Relaxed structures: Pm-3m TaIr3(100) on P6/mmm LaGa2(10-12)

5 cells of TaIr3(100) on 2 of LaGa2(10-12), with [02-1] along [1-210]; the film is strained by −0.4% and −1.4% in the plane and +0.8% along its normal. The learned potential PET-MAD placed the film on the substrate, for up to three pairs of terminations. DFT then relaxed up to 6 Å on each side of the interface, with the rest of the substrate held and the rest of the film rigid, and the same atoms of each slab alone.

The interface (28 Ga, 45 Ir, 14 La and 15 Ta atoms), relaxed in r2SCAN+rVV10:
102
Lattice="8.5663 0 0 0 8.6544 0 0 0 36" pbc="T T F"
La 2.128 3.409 6.542
La 6.411 3.409 6.542
Ga 2.134 0.075 7.149
Ga 6.417 0.075 7.149
Ga 4.274 1.379 7.343
Ga 8.558 1.379 7.343
La 4.277 6.799 8.13
La 8.56 6.799 8.13
Ga 4.275 3.543 8.732
Ga 8.558 3.543 8.732
Ga 2.134 4.65 9.371
Ga 6.417 4.65 9.371
La 2.143 1.39 10.125
La 6.426 1.39 10.125
Ga 2.133 6.812 10.598
Ga 6.417 6.812 10.598
Ga 4.275 7.837 11.287
Ga 8.559 7.837 11.287
La 0 4.59 11.913
La 4.283 4.59 11.913
Ga 0 1.323 12.55
Ga 4.283 1.323 12.55
Ga 2.142 2.383 13.187
Ga 6.425 2.383 13.187
La 6.401 7.615 13.559
La 2.113 7.771 13.647
Ga 2.131 4.605 14.289
Ga 6.479 4.605 14.458
Ga 0.112 5.903 15.069
Ga 4.211 5.668 15.177
Ga 6.942 0.763 15.692
Ga 4.321 8.145 15.72
La 4.338 2.535 15.776
La 0.021 3.177 16.621
La 1.411 8.45 17.133
La 6.579 6.57 17.27
Ga 3.403 5.038 17.888
Ga 5.885 3.848 18.136
Ga 0.712 5.736 18.143
Ga 7.336 0.806 18.197
Ga 2.475 2.39 18.156
Ga 4.118 7.816 18.197
Ir 0.668 1.533 19.749
Ir 2.4 6.719 19.74
Ir 8.379 7.583 19.739
Ir 4.112 3.248 19.839
Ir 1.519 4.09 19.82
Ir 7.52 4.961 19.785
Ir 4.966 5.846 19.803
Ir 3.232 0.684 19.868
Ir 6.674 2.393 19.928
Ir 5.813 8.448 19.863
Ta 6.686 6.715 21.634
Ta 1.531 8.447 21.62
Ir 7.559 0.638 21.736
Ta 4.955 1.526 21.692
Ir 2.372 2.395 21.748
Ta 8.39 3.257 21.667
Ta 3.236 4.979 21.665
Ir 0.677 5.866 21.699
Ir 4.094 7.562 21.731
Ir 5.811 4.151 21.753
Ir 3.24 0.652 23.695
Ir 0.678 1.525 23.701
Ir 6.676 2.389 23.702
Ir 4.099 3.261 23.699
Ir 1.535 4.13 23.705
Ir 7.534 4.989 23.696
Ir 4.959 5.856 23.698
Ir 2.383 6.717 23.698
Ir 8.386 7.58 23.697
Ir 5.818 8.445 23.692
Ir 7.529 0.659 25.647
Ta 4.96 1.527 25.603
Ir 2.389 2.39 25.647
Ta 8.386 3.258 25.603
Ir 5.816 4.121 25.647
Ta 3.247 4.989 25.603
Ir 0.676 5.851 25.647
Ta 6.673 6.719 25.603
Ir 4.102 7.582 25.647
Ta 1.533 8.45 25.603
Ir 3.247 0.66 27.613
Ir 0.678 1.524 27.615
Ir 6.673 2.391 27.613
Ir 4.104 3.255 27.615
Ir 1.534 4.122 27.613
Ir 7.531 4.985 27.615
Ir 4.96 5.853 27.613
Ir 2.391 6.716 27.615
Ir 8.387 7.584 27.613
Ir 5.817 8.447 27.615
Ir 7.529 0.658 29.515
Ta 4.963 1.527 29.521
Ir 2.39 2.389 29.515
Ta 8.389 3.258 29.521
Ir 5.816 4.12 29.515
Ta 3.25 4.989 29.521
Ir 0.676 5.851 29.515
Ta 6.676 6.72 29.521
Ir 4.103 7.582 29.515
Ta 1.536 8.45 29.521

The strained slab of Pm-3m TaIr3(100) alone (45 Ir and 15 Ta atoms), relaxed in r2SCAN+rVV10:
60
Lattice="8.5663 0 0 0 8.6544 0 0 0 23.04" pbc="T T F"
Ir 3.254 0.681 6.692
Ir 0.684 1.547 6.69
Ir 6.68 2.412 6.692
Ir 4.11 3.277 6.69
Ir 1.54 4.143 6.692
Ir 7.537 5.008 6.69
Ir 4.967 5.874 6.692
Ir 2.397 6.739 6.69
Ir 8.393 7.605 6.692
Ir 5.824 8.47 6.69
Ta 4.967 1.547 8.456
Ta 8.393 3.278 8.456
Ta 3.254 5.008 8.456
Ta 6.68 6.739 8.456
Ta 1.54 8.47 8.456
Ir 7.537 0.681 8.566
Ir 2.397 2.412 8.566
Ir 5.824 4.143 8.566
Ir 0.684 5.874 8.566
Ir 4.11 7.605 8.566
Ir 3.254 0.681 10.514
Ir 0.684 1.547 10.514
Ir 6.68 2.412 10.514
Ir 4.11 3.277 10.514
Ir 1.54 4.143 10.514
Ir 7.537 5.008 10.514
Ir 4.967 5.874 10.514
Ir 2.397 6.739 10.514
Ir 8.393 7.605 10.514
Ir 5.824 8.47 10.514
Ta 4.967 1.548 12.427
Ta 8.394 3.279 12.427
Ta 3.254 5.01 12.427
Ta 6.681 6.741 12.427
Ta 1.541 8.472 12.427
Ir 7.536 0.68 12.47
Ir 2.397 2.411 12.47
Ir 5.823 4.142 12.47
Ir 0.683 5.873 12.47
Ir 4.11 7.604 12.47
Ir 3.254 0.682 14.436
Ir 0.685 1.545 14.438
Ir 6.681 2.413 14.436
Ir 4.111 3.276 14.438
Ir 1.541 4.144 14.436
Ir 7.538 5.007 14.438
Ir 4.968 5.874 14.436
Ir 2.398 6.737 14.438
Ir 8.394 7.605 14.436
Ir 5.825 8.468 14.438
Ir 7.537 0.679 16.338
Ta 4.97 1.548 16.345
Ir 2.397 2.41 16.338
Ta 8.397 3.279 16.345
Ir 5.824 4.141 16.338
Ta 3.257 5.01 16.345
Ir 0.684 5.872 16.338
Ta 6.684 6.741 16.345
Ir 4.11 7.603 16.338
Ta 1.544 8.472 16.345

The interface (28 Ga, 45 Ir, 14 La and 15 Ta atoms), relaxed in r2SCAN+rVV10:
102
Lattice="8.5663 0 0 0 8.6544 0 0 0 38.4" pbc="T T F"
Ga 2.138 8.523 7.595
Ga 6.421 8.523 7.595
Ga 4.279 1.042 8.142
Ga 8.562 1.042 8.142
La 4.281 6.599 8.31
La 8.564 6.599 8.31
Ga 4.28 3.385 9.145
Ga 8.563 3.385 9.145
Ga 2.138 4.506 9.739
Ga 6.421 4.506 9.739
La 2.144 1.42 10.345
La 6.427 1.42 10.345
Ga 2.139 6.849 10.63
Ga 6.422 6.849 10.63
Ga 4.28 7.809 11.493
Ga 8.563 7.809 11.493
La 0.004 4.635 12.186
La 4.287 4.635 12.186
Ga 0 1.323 12.766
Ga 4.283 1.323 12.766
Ga 2.142 2.383 13.402
Ga 6.425 2.383 13.402
La 2.142 7.77 14.039
La 6.425 7.77 14.039
Ga 6.404 4.504 14.726
Ga 2.149 4.593 14.671
Ga 4.308 5.601 15.474
Ga 8.522 5.435 15.57
La 0.146 2.308 15.905
Ga 4.321 8.069 15.981
La 4.154 2.469 16.123
Ga 8.521 7.792 16.23
Ga 2.225 0.019 17.043
Ga 6.39 0.616 16.955
La 1.618 5.571 18.445
La 6.85 3.971 18.553
La 4.869 7.026 18.805
Ga 2.962 1.116 19.143
La 8.529 8.56 19.134
Ga 0.816 2.8 19.447
Ga 5.751 1.157 19.477
Ga 4.021 4.211 19.451
Ir 8.396 4.546 21.113
Ir 5.823 5.35 21.12
Ir 3.228 6.226 21.143
Ir 4.088 0.164 21.178
Ir 7.542 1.917 21.15
Ir 4.978 2.774 21.222
Ir 2.38 3.649 21.226
Ir 0.717 7.019 21.238
Ir 6.643 7.926 21.183
Ir 1.575 1.051 21.253
Ta 8.382 0.16 23.016
Ta 6.679 3.634 23.007
Ta 4.956 7.082 23.015
Ir 5.824 1.026 23.093
Ta 3.262 1.918 23.07
Ir 0.651 2.765 23.093
Ir 4.116 4.508 23.092
Ta 1.543 5.337 23.061
Ir 7.517 6.203 23.072
Ir 2.411 7.962 23.1
Ir 4.109 0.16 25.062
Ir 1.528 1.031 25.058
Ir 7.53 1.896 25.063
Ir 4.969 2.765 25.058
Ir 2.401 3.632 25.059
Ir 8.394 4.492 25.062
Ir 5.825 5.363 25.063
Ir 3.252 6.226 25.061
Ir 0.675 7.092 25.059
Ir 6.676 7.952 25.06
Ta 8.391 0.168 26.969
Ir 5.82 1.031 27.012
Ta 3.251 1.899 26.969
Ir 0.68 2.761 27.012
Ta 6.677 3.629 26.969
Ir 4.106 4.492 27.012
Ta 1.538 5.36 26.969
Ir 7.533 6.223 27.012
Ta 4.964 7.091 26.969
Ir 2.393 7.954 27.012
Ir 4.108 0.165 28.981
Ir 1.538 1.032 28.978
Ir 7.535 1.895 28.981
Ir 4.964 2.763 28.978
Ir 2.395 3.626 28.981
Ir 8.391 4.494 28.978
Ir 5.821 5.357 28.981
Ir 3.251 6.225 28.978
Ir 0.682 7.088 28.981
Ir 6.678 7.956 28.978
Ta 8.393 0.168 30.887
Ir 5.82 1.03 30.881
Ta 3.254 1.899 30.887
Ir 0.681 2.761 30.881
Ta 6.68 3.63 30.887
Ir 4.107 4.492 30.881
Ta 1.54 5.36 30.887
Ir 7.534 6.222 30.881
Ta 4.967 7.091 30.887
Ir 2.394 7.953 30.881

The interface (28 Ga, 45 Ir, 14 La and 15 Ta atoms), relaxed in r2SCAN+rVV10:
102
Lattice="8.5663 0 0 0 8.6544 0 0 0 38.4" pbc="T T F"
La 2.128 3.409 7.495
La 6.411 3.409 7.495
Ga 2.134 0.075 8.102
Ga 6.417 0.075 8.102
Ga 4.274 1.379 8.297
Ga 8.558 1.379 8.297
La 4.277 6.799 9.084
La 8.56 6.799 9.084
Ga 4.275 3.543 9.685
Ga 8.558 3.543 9.685
Ga 2.134 4.65 10.324
Ga 6.417 4.65 10.324
La 2.143 1.39 11.078
La 6.426 1.39 11.078
Ga 2.133 6.812 11.552
Ga 6.417 6.812 11.552
Ga 4.275 7.837 12.241
Ga 8.559 7.837 12.241
La 0 4.59 12.867
La 4.283 4.59 12.867
Ga 0 1.323 13.503
Ga 4.283 1.323 13.503
Ga 2.142 2.383 14.14
Ga 6.425 2.383 14.14
La 2.122 7.733 14.713
La 6.342 7.723 14.75
Ga 2.187 4.587 15.255
Ga 6.457 4.539 15.419
Ga 4.272 5.686 16.047
Ga 0.127 5.574 16.259
La 0.05 2.341 16.628
La 4.337 2.333 16.715
Ga 8.517 7.991 16.892
La 2.567 7.239 18.41
La 6.396 5.748 18.457
Ga 5.201 0.327 19.232
Ga 2.631 1.602 19.245
Ga 6.118 2.828 19.262
Ga 3.57 4.138 19.278
Ga 0.888 4.834 19.329
Ga 7.902 8.279 19.351
Ga 0.115 2.258 19.554
Ir 5.239 4.808 21.245
Ir 0.107 6.566 21.2
Ir 3.528 8.326 21.239
Ir 6.965 1.365 21.298
Ir 1.809 3.109 21.329
Ta 6.076 7.417 21.349
Ta 1.017 0.468 21.401
Ta 4.379 2.238 21.383
Ta 7.766 4.017 21.398
Ta 2.681 5.715 21.352
Ir 5.252 0.5 23.232
Ir 2.683 1.376 23.245
Ir 0.101 2.238 23.235
Ir 6.091 3.096 23.235
Ir 3.521 3.974 23.241
Ir 0.956 4.851 23.218
Ir 6.952 5.708 23.217
Ir 4.385 6.566 23.197
Ir 1.819 7.429 23.225
Ir 7.815 8.284 23.213
Ta 0.957 0.507 25.248
Ir 6.957 1.37 25.202
Ir 1.813 3.106 25.204
Ta 7.813 3.971 25.247
Ir 5.242 4.841 25.198
Ir 0.102 6.566 25.2
Ir 3.531 8.292 25.202
Ta 4.387 2.24 25.253
Ta 2.673 5.7 25.251
Ta 6.099 7.432 25.25
Ir 5.243 0.508 27.161
Ir 2.672 1.374 27.159
Ir 0.103 2.239 27.161
Ir 6.099 3.104 27.159
Ir 3.53 3.97 27.161
Ir 0.959 4.835 27.159
Ir 6.956 5.7 27.161
Ir 4.385 6.566 27.159
Ir 1.817 7.431 27.161
Ir 7.812 8.297 27.159
Ir 6.955 1.372 29.142
Ir 1.816 3.103 29.142
Ir 5.242 4.833 29.142
Ir 0.102 6.564 29.142
Ir 3.529 8.295 29.142
Ta 0.96 0.508 29.177
Ta 4.386 2.239 29.177
Ta 7.813 3.97 29.177
Ta 2.673 5.701 29.177
Ta 6.099 7.432 29.177
Ir 5.245 0.506 30.988
Ir 2.676 1.372 30.985
Ir 0.105 2.237 30.988
Ir 6.102 3.103 30.985
Ir 3.532 3.968 30.988
Ir 0.962 4.834 30.985
Ir 6.958 5.699 30.988
Ir 4.389 6.565 30.985
Ir 1.818 7.43 30.988
Ir 7.815 8.296 30.985

The strained slab of Pm-3m TaIr3(100) alone (45 Ir and 15 Ta atoms), relaxed in r2SCAN+rVV10:
60
Lattice="8.5663 0 0 0 8.6544 0 0 0 23.04" pbc="T T F"
Ta 0.979 0.527 6.675
Ir 6.974 1.39 6.701
Ta 4.405 2.257 6.675
Ir 1.835 3.121 6.701
Ta 7.831 3.988 6.675
Ir 5.261 4.852 6.701
Ta 2.692 5.719 6.675
Ir 0.121 6.583 6.702
Ta 6.118 7.45 6.675
Ir 3.548 8.314 6.701
Ir 5.261 0.525 8.596
Ir 2.691 1.391 8.598
Ir 0.121 2.256 8.596
Ir 6.118 3.122 8.598
Ir 3.548 3.987 8.596
Ir 0.978 4.853 8.598
Ir 6.974 5.718 8.596
Ir 4.404 6.584 8.598
Ir 1.835 7.449 8.596
Ir 7.831 8.315 8.598
Ta 0.978 0.526 10.586
Ir 6.974 1.391 10.565
Ta 4.404 2.256 10.586
Ir 1.835 3.122 10.565
Ta 7.831 3.987 10.587
Ir 5.261 4.853 10.565
Ta 2.691 5.718 10.586
Ir 0.121 6.584 10.565
Ta 6.118 7.449 10.586
Ir 3.548 8.315 10.565
Ir 5.261 0.525 12.515
Ir 2.691 1.391 12.513
Ir 0.122 2.256 12.515
Ir 6.117 3.122 12.513
Ir 3.548 3.987 12.515
Ir 0.977 4.853 12.513
Ir 6.975 5.718 12.515
Ir 4.404 6.584 12.513
Ir 1.835 7.449 12.515
Ir 7.83 8.315 12.513
Ta 0.978 0.526 14.531
Ir 6.974 1.389 14.496
Ta 4.404 2.257 14.531
Ir 1.834 3.12 14.496
Ta 7.831 3.988 14.531
Ir 5.261 4.851 14.496
Ta 2.691 5.718 14.531
Ir 0.121 6.582 14.496
Ta 6.118 7.449 14.531
Ir 3.547 8.313 14.496
Ir 5.263 0.524 16.342
Ir 2.694 1.39 16.34
Ir 0.124 2.255 16.342
Ir 6.121 3.121 16.34
Ir 3.55 3.986 16.342
Ir 0.981 4.852 16.34
Ir 6.977 5.717 16.342
Ir 4.407 6.583 16.34
Ir 1.837 7.448 16.342
Ir 7.834 8.313 16.34
